Relaxed structures from a DFT study of Hf(OMe)4 adsorbed on amorphous SiO2 with 2.1 OSiMe3 and 2.1 OH per nm²

They can include metastable forms and reference structures, such as a clean host or a free molecule. Learned potentials proposed many of the starting structures, and made any amorphous part.

A slab (C13H48HfO64Si32), relaxed in r2SCAN+rVV10 with the first 34 atoms held:
158
Lattice="12.0481 0 0 -0.1842 12.0409 0 0 0 38" pbc="T T F"
H 6.495 8.504 5
H 1.397 2.37 5.221
H 5.891 4.253 5.189
H 11.44 11.547 5.236
O 0.269 11.591 5.618
O 0.771 2.226 5.933
O 8.161 3.645 6.092
H 10.633 4.226 6.212
Si 6.606 3.958 6.436
Si 6.571 8.685 6.449
Si 0.771 0.764 6.654
O 7.192 10.182 6.744
H 2.94 4.14 6.884
Si 9.444 3.98 7.027
O 5.941 2.668 7.147
O 7.549 7.546 7.092
O 5.076 8.57 7.086
O 2.237 0.405 7.21
O 6.488 5.182 7.481
O 9.145 0.083 7.704
O 11.695 0.874 7.784
O 9.067 5.368 7.81
O 3.884 10.753 7.875
O 9.703 2.679 7.951
Si 7.654 6.183 7.968
Si 7.948 10.878 8
Si 3.326 0.06 8.346
Si 10.2 1.178 8.301
Si 4.285 9.267 8.312
O 8.806 9.659 8.647
O 2.967 8.441 8.835
O 6.863 11.426 9.101
O 5.329 9.28 9.562
O 2.308 11.819 9.685
Si 3.012 4.295 8.331
O 3.014 5.891 8.454
O 4.475 1.164 8.663
Si 5.368 2.517 8.675
O 4.382 3.747 8.989
O 1.803 3.596 9.159
O 7.318 6.434 9.532
Si 2.852 7.017 9.569
O 6.521 2.634 9.834
O 10.323 1.077 9.907
Si 9.206 9.474 10.209
O 1.41 6.786 10.273
O 10.694 10.001 10.461
O 11.73 3.235 10.555
O 4.142 7.021 10.568
Si 1.295 3.307 10.674
O 8.998 7.968 10.727
Si 7.103 11.476 10.699
O 9.046 3.159 10.788
Si 10.451 2.332 10.937
Si 4.955 8.401 10.909
Si 7.604 2.444 11.036
Si 7.648 7.093 10.964
Si 2.009 0.289 11.138
O 7.903 0.858 11.093
O 8.203 10.377 11.101
O 1.974 1.923 11.221
O 0.319 11.82 11.352
O 6.402 8.008 11.499
O 1.665 4.574 11.646
Si 1.147 6.122 11.736
O 5.845 11.225 11.68
O 3.94 9.239 11.839
Si 11.431 10.587 11.773
O 7.909 6.039 12.151
O 11.67 6.186 12.289
O 0.263 9.338 12.293
O 2.747 11.615 12.266
O 10.72 1.801 12.432
H 4.707 4.91 12.496
O 7.182 2.797 12.569
O 1.937 7.158 12.724
O 10.358 11.205 12.845
Si 3.347 10.26 12.945
Si 1.144 8.457 13.336
Si 5.938 11.219 13.323
H 8.004 10.377 13.449
Si 10.319 0.661 13.504
C 4.551 4.58 13.531
H 4.674 3.491 13.562
Si 8.224 6.35 13.723
O 6.222 0.695 13.816
H 3.513 4.807 13.805
Si 11.212 6.559 13.831
O 9.682 7.063 13.8
O 7.132 10.229 13.84
O 8.763 0.938 13.863
Si 7.387 1.809 13.862
O 2.255 9.495 13.869
O 4.553 10.68 13.916
H 7.109 8.353 14.155
O 5.464 5.207 14.394
O 7.135 7.403 14.379
O 0.075 7.824 14.37
O 8.314 5.035 14.622
H 7.56 4.431 14.71
O 11.209 0.765 14.83
O 11.465 5.291 14.757
O 7.191 2.628 15.227
H 10.617 9.677 15.222
H 4.236 1.712 15.499
H 0.852 2.764 15.501
H 1.431 10.981 15.508
O 4.605 8.263 15.603
H 2.041 4.046 15.793
Hf 5.474 6.54 15.859
H 9.218 10.51 15.914
C 10.285 10.307 16.049
H 4.276 3.348 16.19
C 1.134 3.574 16.177
H 3.834 10.069 16.212
Si 11.271 11.883 16.202
Si 11.815 4.824 16.313
C 1.046 11.57 16.341
H 1.78 0.474 16.369
C 4.561 2.307 16.357
H 9.918 3.26 16.45
H 6.085 11.709 16.405
H 2.781 8.673 16.491
C 3.822 9.015 16.5
Si 6.388 2.152 16.635
H 8.853 7.232 16.627
H 7.902 0.182 16.839
H 1.278 6.698 16.898
C 6.84 0.377 17.008
C 10.258 4.121 17.03
H 9.457 4.86 16.999
O 4.172 5.725 17.041
H 10.385 9.718 16.966
H 1.384 3.137 17.148
O 6.935 6.657 17.141
H 4.017 1.946 17.235
H 11.642 7.123 17.234
C 0.329 6.315 17.28
H 1.274 11.024 17.26
C 8.155 7.242 17.476
H 4.199 8.933 17.527
H 9.845 1.111 17.625
C 10.884 0.787 17.698
H 6.907 4.319 17.746
H 8.019 8.287 17.784
H 11.498 1.673 17.865
C 6.966 3.259 18.005
H 6.632 0.155 18.058
H 10.398 3.806 18.067
H 7.999 3.043 18.282
H 0.472 6.053 18.332
H 8.624 6.7 18.306
H 3.476 4.34 18.389
C 3.846 5.372 18.351
H 10.972 0.147 18.581
H 3.06 6.027 18.743
H 6.341 3.095 18.887
H 4.72 5.45 19.008

A slab (C13H48HfO64Si32), relaxed in r2SCAN+rVV10 with the first 34 atoms held:
158
Lattice="12.0481 0 0 -0.1842 12.0409 0 0 0 38" pbc="T T F"
H 6.495 8.504 5
H 1.397 2.37 5.221
H 5.891 4.253 5.189
H 11.44 11.547 5.236
O 0.269 11.591 5.618
O 0.771 2.226 5.933
O 8.161 3.645 6.092
H 10.633 4.226 6.212
Si 6.606 3.958 6.436
Si 6.571 8.685 6.449
Si 0.771 0.764 6.654
O 7.192 10.182 6.744
H 2.94 4.14 6.884
Si 9.444 3.98 7.027
O 5.941 2.668 7.147
O 7.549 7.546 7.092
O 5.076 8.57 7.086
O 2.237 0.405 7.21
O 6.488 5.182 7.481
O 9.145 0.083 7.704
O 11.695 0.874 7.784
O 9.067 5.368 7.81
O 3.884 10.753 7.875
O 9.703 2.679 7.951
Si 7.654 6.183 7.968
Si 7.948 10.878 8
Si 3.326 0.06 8.346
Si 10.2 1.178 8.301
Si 4.285 9.267 8.312
O 8.806 9.659 8.647
O 2.967 8.441 8.835
O 6.863 11.426 9.101
O 5.329 9.28 9.562
O 2.308 11.819 9.685
Si 3.011 4.297 8.331
O 3.01 5.893 8.459
O 4.474 1.164 8.662
Si 5.367 2.517 8.674
O 4.381 3.747 8.988
O 1.8 3.602 9.16
O 7.322 6.436 9.532
Si 2.848 7.02 9.575
O 6.522 2.633 9.832
O 10.33 1.084 9.905
Si 9.21 9.475 10.208
O 1.406 6.789 10.282
O 10.698 10.009 10.445
O 11.735 3.242 10.569
O 4.138 7.023 10.574
Si 1.302 3.313 10.678
O 9.006 7.969 10.727
Si 7.106 11.475 10.701
O 9.047 3.162 10.79
Si 10.454 2.336 10.937
Si 4.957 8.4 10.908
Si 7.608 2.436 11.03
Si 7.656 7.094 10.964
Si 2.016 0.3 11.136
O 7.921 0.855 11.074
O 8.204 10.372 11.101
O 1.99 1.933 11.221
O 0.319 11.848 11.339
O 6.405 8.004 11.498
O 1.68 4.579 11.651
Si 1.15 6.124 11.747
Si 11.449 10.597 11.747
O 5.858 11.241 11.699
O 3.945 9.248 11.834
O 7.923 6.037 12.147
O 0.326 9.364 12.224
O 11.685 6.166 12.333
O 2.753 11.625 12.267
O 10.715 1.796 12.428
O 7.172 2.766 12.563
O 1.938 7.167 12.73
O 10.378 11.188 12.835
Si 3.359 10.272 12.941
H 5.443 4.996 12.965
Si 1.154 8.487 13.31
Si 5.951 11.21 13.346
Si 10.325 0.644 13.49
H 8.015 10.361 13.466
H 3.84 5.306 13.655
Si 8.246 6.327 13.724
O 8.764 0.902 13.844
C 4.798 4.803 13.833
O 9.695 7.046 13.809
O 7.14 10.21 13.847
O 6.226 0.68 13.867
Si 7.397 1.789 13.861
H 4.611 3.722 13.876
Si 11.234 6.592 13.87
O 2.273 9.501 13.869
O 4.564 10.658 13.925
H 7.087 8.298 14.148
H 1.925 3.608 14.267
O 0.048 7.916 14.334
O 7.132 7.35 14.374
O 8.349 4.995 14.587
O 11.225 0.761 14.804
H 7.627 4.37 14.758
O 11.538 5.413 14.896
H 0.668 2.621 15.017
O 5.391 5.243 15.019
O 7.246 2.654 15.202
C 1.428 3.38 15.214
H 2.514 6.453 15.231
H 10.665 9.718 15.374
H 1.446 10.988 15.502
H 2.182 2.956 15.881
Si 0.687 4.914 15.948
H 4.393 1.842 16.029
O 4.979 8.382 16.03
H 9.262 10.572 16.032
C 1.98 6.233 16.159
H 3.203 9.403 16.189
C 10.331 10.385 16.172
Si 11.325 11.96 16.217
H 1.851 0.514 16.285
Hf 5.85 6.666 16.289
C 1.099 11.622 16.318
H 1.55 7.166 16.531
H 6.392 11.835 16.477
H 4.579 3.513 16.609
H 9.383 7.614 16.591
Si 6.701 2.265 16.749
C 4.13 9.24 16.744
C 4.858 2.473 16.792
H 8.21 0.29 16.921
H 2.728 5.899 16.886
H 9.401 5.867 16.887
H 4.607 10.215 16.894
C 7.151 0.488 17.094
H 10.441 9.844 17.115
O 7.582 6.789 17.154
C 8.973 6.816 17.223
H 1.344 11.115 17.255
H 10.029 1.462 17.485
H 11.022 3.981 17.481
C 11.007 1.003 17.64
C 11.91 4.607 17.587
H 7.365 4.458 17.718
H 3.876 8.822 17.727
H 11.732 1.805 17.786
H 4.459 2.169 17.764
H 8.673 3.284 17.825
C 7.59 3.406 17.909
O 4.907 5.997 17.853
H 11.6 5.55 18.042
H 6.941 0.244 18.139
H 0.546 4.114 18.282
H 9.299 7 18.254
H 10.959 0.425 18.567
H 7.311 3.192 18.944
C 5.035 5.705 19.21
H 4.813 4.646 19.397
H 6.052 5.91 19.567
H 4.335 6.304 19.803

A slab (C9H36O60Si32), relaxed in r2SCAN+rVV10 with the first 34 atoms held:
137
Lattice="12.0481 0 0 -0.1842 12.0409 0 0 0 31" pbc="T T F"
H 6.495 8.504 5
H 1.397 2.37 5.221
H 5.891 4.253 5.189
H 11.44 11.547 5.236
O 0.269 11.591 5.618
O 0.771 2.226 5.933
O 8.161 3.645 6.092
H 10.633 4.226 6.212
Si 6.606 3.958 6.436
Si 6.571 8.685 6.449
Si 0.771 0.764 6.654
O 7.192 10.182 6.744
H 2.94 4.14 6.884
Si 9.444 3.98 7.027
O 5.941 2.668 7.147
O 7.549 7.546 7.092
O 5.076 8.57 7.086
O 2.237 0.405 7.21
O 6.488 5.182 7.481
O 9.145 0.083 7.704
O 11.695 0.874 7.784
O 9.067 5.368 7.81
O 3.884 10.753 7.875
O 9.703 2.679 7.951
Si 7.654 6.183 7.968
Si 7.948 10.878 8
Si 3.326 0.06 8.346
Si 10.2 1.178 8.301
Si 4.285 9.267 8.312
O 8.806 9.659 8.647
O 2.967 8.441 8.835
O 6.863 11.426 9.101
O 5.329 9.28 9.562
O 2.308 11.819 9.685
Si 3.015 4.297 8.331
O 3.022 5.893 8.454
O 4.473 1.162 8.66
Si 5.365 2.513 8.666
O 4.384 3.743 8.991
O 1.806 3.604 9.162
O 7.318 6.439 9.528
Si 2.855 7.018 9.571
O 6.538 2.612 9.797
O 10.338 1.093 9.907
Si 9.203 9.472 10.21
O 1.414 6.781 10.275
O 10.683 10.021 10.469
O 11.739 3.254 10.568
O 4.143 7.024 10.572
Si 1.307 3.318 10.681
O 9.011 7.964 10.721
Si 7.102 11.477 10.701
O 9.044 3.163 10.79
Si 10.458 2.35 10.937
Si 4.968 8.395 10.91
Si 7.607 2.43 11.004
Si 7.667 7.079 10.965
Si 2.011 0.295 11.138
O 7.937 0.849 11.078
O 8.178 10.353 11.103
O 1.984 1.928 11.221
O 0.319 11.837 11.364
O 6.412 7.986 11.505
O 1.695 4.58 11.654
Si 1.167 6.127 11.747
O 5.847 11.267 11.698
O 3.963 9.244 11.847
Si 11.41 10.619 11.782
O 7.966 6.004 12.117
O 11.7 6.163 12.325
O 0.246 9.379 12.319
O 2.759 11.621 12.264
O 10.72 1.825 12.435
O 7.097 2.773 12.506
O 1.942 7.195 12.715
O 10.309 11.247 12.822
Si 3.359 10.269 12.946
Si 1.143 8.487 13.338
H 7.96 10.252 13.329
Si 5.947 11.224 13.344
Si 10.285 0.697 13.502
H 4.308 3.371 13.722
Si 8.308 6.236 13.706
Si 7.333 1.846 13.838
O 9.714 7.055 13.797
O 7.14 10.24 13.839
O 6.21 0.693 13.878
O 8.745 1.05 13.891
H 5.234 4.87 13.887
Si 11.244 6.565 13.86
O 2.269 9.508 13.878
O 4.565 10.658 13.934
H 6.987 7.998 14.218
C 4.651 4.125 14.436
O 8.599 4.849 14.439
O 7.131 7.071 14.442
O 0.092 7.848 14.383
H 7.949 4.191 14.732
O 11.184 0.749 14.825
H 3.767 4.636 14.827
O 11.535 5.332 14.827
O 7.084 2.785 15.127
H 10.528 9.676 15.226
H 0.465 2.644 15.729
Si 5.651 3.374 15.815
H 1.871 3.7 15.843
H 9.066 10.514 15.763
H 1.274 10.958 15.778
H 4.439 1.217 15.888
C 10.113 10.315 16.007
Si 11.075 11.894 16.234
C 0.924 3.439 16.32
Si 11.851 4.921 16.401
H 6.659 5.508 16.548
H 1.574 0.455 16.637
C 4.763 1.957 16.623
C 0.824 11.564 16.568
H 9.709 3.736 16.735
H 1.592 6.606 16.739
H 10.123 9.739 16.937
C 6.197 4.651 17.044
H 3.876 2.319 17.149
C 10.236 4.545 17.242
H 9.584 5.422 17.222
C 0.659 6.346 17.244
H 9.454 1.128 17.336
H 1.147 3.045 17.315
H 0.032 7.241 17.253
H 5.401 1.452 17.352
H 0.953 11.023 17.509
C 10.483 0.86 17.591
H 5.34 5.022 17.612
H 11.032 1.784 17.777
H 6.917 4.236 17.753
H 10.386 4.258 18.286
H 0.898 6.093 18.28
H 10.458 0.291 18.524

A slab (C9H36O60Si32), relaxed in r2SCAN+rVV10 with the first 34 atoms held:
137
Lattice="12.0481 0 0 -0.1842 12.0409 0 0 0 31" pbc="T T F"
H 6.495 8.504 5
H 1.397 2.37 5.221
H 5.891 4.253 5.189
H 11.44 11.547 5.236
O 0.269 11.591 5.618
O 0.771 2.226 5.933
O 8.161 3.645 6.092
H 10.633 4.226 6.212
Si 6.606 3.958 6.436
Si 6.571 8.685 6.449
Si 0.771 0.764 6.654
O 7.192 10.182 6.744
H 2.94 4.14 6.884
Si 9.444 3.98 7.027
O 5.941 2.668 7.147
O 7.549 7.546 7.092
O 5.076 8.57 7.086
O 2.237 0.405 7.21
O 6.488 5.182 7.481
O 9.145 0.083 7.704
O 11.695 0.874 7.784
O 9.067 5.368 7.81
O 3.884 10.753 7.875
O 9.703 2.679 7.951
Si 7.654 6.183 7.968
Si 7.948 10.878 8
Si 3.326 0.06 8.346
Si 10.2 1.178 8.301
Si 4.285 9.267 8.312
O 8.806 9.659 8.647
O 2.967 8.441 8.835
O 6.863 11.426 9.101
O 5.329 9.28 9.562
O 2.308 11.819 9.685
Si 3.011 4.298 8.333
O 2.983 5.892 8.473
O 4.468 1.168 8.662
Si 5.362 2.518 8.664
O 4.388 3.756 8.986
O 1.813 3.58 9.159
O 7.317 6.436 9.526
Si 2.833 7.023 9.588
O 6.538 2.618 9.791
O 10.346 1.096 9.906
Si 9.203 9.485 10.217
O 1.399 6.783 10.317
O 10.671 10.045 10.521
O 11.75 3.257 10.565
O 4.135 7.023 10.574
Si 1.318 3.309 10.68
O 9.014 7.969 10.707
Si 7.104 11.49 10.701
O 9.052 3.176 10.767
Si 10.462 2.359 10.928
Si 4.972 8.389 10.904
Si 7.616 2.442 10.99
Si 7.671 7.087 10.955
Si 2.018 0.288 11.142
O 7.947 0.862 11.068
O 8.174 10.362 11.107
O 1.994 1.922 11.229
O 0.325 11.844 11.391
O 6.418 7.992 11.493
O 1.719 4.567 11.652
O 5.851 11.296 11.702
Si 1.177 6.105 11.791
O 3.984 9.249 11.841
Si 11.411 10.635 11.833
O 7.961 6.021 12.117
O 0.257 9.389 12.345
O 2.77 11.612 12.263
O 10.713 1.846 12.429
O 7.113 2.797 12.489
O 11.74 6.075 12.454
O 1.952 7.188 12.735
Si 3.386 10.264 12.944
O 10.347 11.283 12.906
Si 5.961 11.258 13.347
Si 1.162 8.489 13.353
H 8.012 10.351 13.41
Si 10.296 0.754 13.543
H 4.343 3.405 13.546
Si 8.294 6.343 13.691
O 9.712 7.148 13.737
Si 7.337 1.888 13.835
H 5.231 4.92 13.759
O 7.155 10.278 13.847
O 6.217 0.73 13.876
O 8.748 1.093 13.906
H 1.648 2.383 13.929
Si 11.219 6.61 13.928
O 2.317 9.479 13.871
O 4.584 10.676 13.933
H 7.021 8.158 14.162
C 4.635 4.164 14.277
O 7.133 7.226 14.389
O 0.114 7.87 14.411
O 8.55 4.988 14.495
H 3.721 4.653 14.625
H 7.911 4.287 14.701
H 1.843 11.697 14.678
H 0.625 3.526 14.805
O 11.146 0.889 14.88
C 1.296 2.673 14.924
O 7.055 2.862 15.093
O 11.347 5.476 15.053
H 2.171 3.004 15.486
Si 0.475 1.221 15.742
Si 5.583 3.44 15.706
C 1.403 11.786 15.668
H 4.358 1.287 15.769
H 0.873 10.856 15.886
H 2.226 11.875 16.381
C 4.706 2.01 16.509
H 9.908 3.318 16.534
H 6.548 5.582 16.494
H 9.452 7.412 16.638
Si 11.062 5.521 16.699
C 6.003 4.751 16.948
H 8.816 4.604 17.009
H 11.089 7.999 16.957
H 3.843 2.358 17.082
H 5.374 1.491 17.2
C 9.821 4.211 17.154
H 1.37 6.027 17.218
C 10.383 7.193 17.168
H 1.093 4.283 17.272
H 5.078 5.159 17.366
C 0.02 1.486 17.525
C 0.662 5.253 17.526
H 11.498 2.391 17.714
H 6.593 4.353 17.776
H 11.482 0.637 17.886
H 0.934 1.531 18.125
H 9.922 3.918 18.202
H 10.159 7.213 18.238
H 0.565 5.301 18.613
